Relaxed structures: Cu2MoSe4

One point defect at a time was put into Cu2MoSe4: Cu vacancy; Mo vacancy. The perfect cell has 35 atoms. Its lattice was held, and the atoms relaxed.

Cu2MoSe4 (I-42m), relaxed in rVV10 (our DFT code):
{"group": "I-42m", "cell": {"a": 5.583, "c": 10.751}, "sites": [["Cu", "4c", 0, 0.5, 0], ["Mo", "2a", 0, 0, 0], ["Se", "8i", 0.2434, 0.2434, 0.8659]]}

Cu2MoSe4 (I-42m), relaxed in LDA (CP2K):
{"group": "I-42m", "cell": {"a": 5.433, "c": 10.456}, "sites": [["Cu", "4c", 0, 0.5, 0], ["Mo", "2a", 0, 0, 0], ["Se", "8i", 0.2462, 0.2462, 0.8652]]}

A neutral Cu vacancy in Cu2MoSe4 (I-42m), 35-atom cell, relaxed in r2SCAN+rVV10 (our DFT code):
{"group": "C2", "cell": {"a": 17.398, "b": 10.733, "c": 12.302, "beta": 135.0}, "sites": [["Cu", "2a", 0, 0.7004, 0], ["Cu", "4c", 0.1002, 0.2014, 0.8007], ["Cu", "4c", 0.1015, 0.6995, 0.8014], ["Cu", "4c", 0.1994, 0.6984, 0.5999], ["Cu", "4c", 0.2004, 0.2009, 0.6004], ["Mo", "2b", 0, 0.2012, 0.5], ["Mo", "4c", 0.0991, 0.6998, 0.2993], ["Mo", "4c", 0.1976, 0.1996, 0.099], ["Se", "4c", 0.0472, 0.8307, 0.8958], ["Se", "4c", 0.0488, 0.0702, 0.4026], ["Se", "4c", 0.0499, 0.5684, 0.3957], ["Se", "4c", 0.0519, 0.325, 0.9054], ["Se", "4c", 0.1466, 0.3321, 0.6951], ["Se", "4c", 0.1486, 0.569, 0.2023], ["Se", "4c", 0.1494, 0.074, 0.1965], ["Se", "4c", 0.1545, 0.8315, 0.7056], ["Se", "4c", 0.2451, 0.8309, 0.4942], ["Se", "4c", 0.2477, 0.0677, 0.0019]]}

A neutral Cu vacancy in Cu2MoSe4 (I-42m), 35-atom cell, relaxed in rVV10 (our DFT code):
{"group": "C2", "cell": {"a": 17.656, "b": 10.751, "c": 12.485, "beta": 135.0}, "sites": [["Cu", "2a", 0, 0.7003, 0], ["Cu", "4c", 0.0996, 0.2013, 0.8007], ["Cu", "4c", 0.1015, 0.6994, 0.8013], ["Cu", "4c", 0.2003, 0.6985, 0.6004], ["Cu", "4c", 0.2006, 0.201, 0.6012], ["Mo", "2b", 0, 0.2013, 0.5], ["Mo", "4c", 0.0992, 0.6998, 0.2992], ["Mo", "4c", 0.1973, 0.1995, 0.0989], ["Se", "4c", 0.0469, 0.8338, 0.8954], ["Se", "4c", 0.049, 0.0671, 0.4035], ["Se", "4c", 0.0504, 0.5655, 0.3959], ["Se", "4c", 0.0508, 0.3264, 0.906], ["Se", "4c", 0.1461, 0.3352, 0.695], ["Se", "4c", 0.1473, 0.0727, 0.1945], ["Se", "4c", 0.1483, 0.5657, 0.2025], ["Se", "4c", 0.1553, 0.8345, 0.7064], ["Se", "4c", 0.2446, 0.8344, 0.493], ["Se", "4c", 0.2473, 0.0645, 0.0022]]}

A neutral Cu vacancy in Cu2MoSe4 (I-42m), 35-atom cell, relaxed in LDA (CP2K):
{"group": "C2", "cell": {"a": 17.182, "b": 10.456, "c": 12.149, "beta": 135.0}, "sites": [["Cu", "2a", 0, 0.6999, 0], ["Cu", "4c", 0.0999, 0.2007, 0.8006], ["Cu", "4c", 0.1019, 0.6995, 0.8016], ["Cu", "4c", 0.2, 0.6994, 0.6], ["Cu", "4c", 0.2007, 0.201, 0.6012], ["Mo", "2b", 0, 0.2012, 0.5], ["Mo", "4c", 0.0989, 0.6998, 0.2991], ["Mo", "4c", 0.1971, 0.1994, 0.0988], ["Se", "4c", 0.0486, 0.3267, 0.9027], ["Se", "4c", 0.0491, 0.8341, 0.8984], ["Se", "4c", 0.0496, 0.5653, 0.3972], ["Se", "4c", 0.0497, 0.0664, 0.4023], ["Se", "4c", 0.1467, 0.0725, 0.1965], ["Se", "4c", 0.1479, 0.3357, 0.6975], ["Se", "4c", 0.1489, 0.5649, 0.2016], ["Se", "4c", 0.154, 0.8353, 0.7047], ["Se", "4c", 0.2461, 0.8353, 0.4949], ["Se", "4c", 0.2478, 0.0634, 0.0014]]}

A neutral Mo vacancy in Cu2MoSe4 (I-42m), 35-atom cell, relaxed in r2SCAN+rVV10 (our DFT code):
{"group": "I-4", "cell": {"a": 12.302, "c": 10.733}, "sites": [["Cu", "4f", 0, 0.5, 0.5138], ["Cu", "8g", 0.0929, 0.185, 0.9983], ["Cu", "8g", 0.0987, 0.2072, 0.5043], ["Mo", "8g", 0.1094, 0.6971, 0.5078], ["Se", "8g", 0.0313, 0.9091, 0.8547], ["Se", "8g", 0.0354, 0.3452, 0.6445], ["Se", "8g", 0.0456, 0.3441, 0.1168], ["Se", "8g", 0.0546, 0.8389, 0.3748], ["Se", "8g", 0.2361, 0.7518, 0.1246]]}

A neutral Mo vacancy in Cu2MoSe4 (I-42m), 35-atom cell, relaxed in rVV10 (our DFT code):
{"group": "I-4", "cell": {"a": 12.485, "c": 10.751}, "sites": [["Cu", "4f", 0, 0.5, 0.5152], ["Cu", "8g", 0.0932, 0.1854, 0.9986], ["Cu", "8g", 0.0986, 0.207, 0.505], ["Mo", "8g", 0.1096, 0.6971, 0.5079], ["Se", "8g", 0.0316, 0.9079, 0.8519], ["Se", "8g", 0.0343, 0.3443, 0.6485], ["Se", "8g", 0.0455, 0.3447, 0.1194], ["Se", "8g", 0.0545, 0.8381, 0.3715], ["Se", "8g", 0.2361, 0.7513, 0.127]]}

A neutral Mo vacancy in Cu2MoSe4 (I-42m), 35-atom cell, relaxed in LDA (CP2K):
{"group": "I-4", "cell": {"a": 12.149, "c": 10.456}, "sites": [["Cu", "4f", 0, 0.5, 0.5163], ["Cu", "8g", 0.093, 0.1848, 0.9986], ["Cu", "8g", 0.0981, 0.2069, 0.5056], ["Mo", "8g", 0.11, 0.6974, 0.5079], ["Se", "8g", 0.0318, 0.9073, 0.8524], ["Se", "8g", 0.0349, 0.3444, 0.6502], ["Se", "8g", 0.0431, 0.3442, 0.1185], ["Se", "8g", 0.0536, 0.8398, 0.3703], ["Se", "8g", 0.2331, 0.75, 0.1258]]}
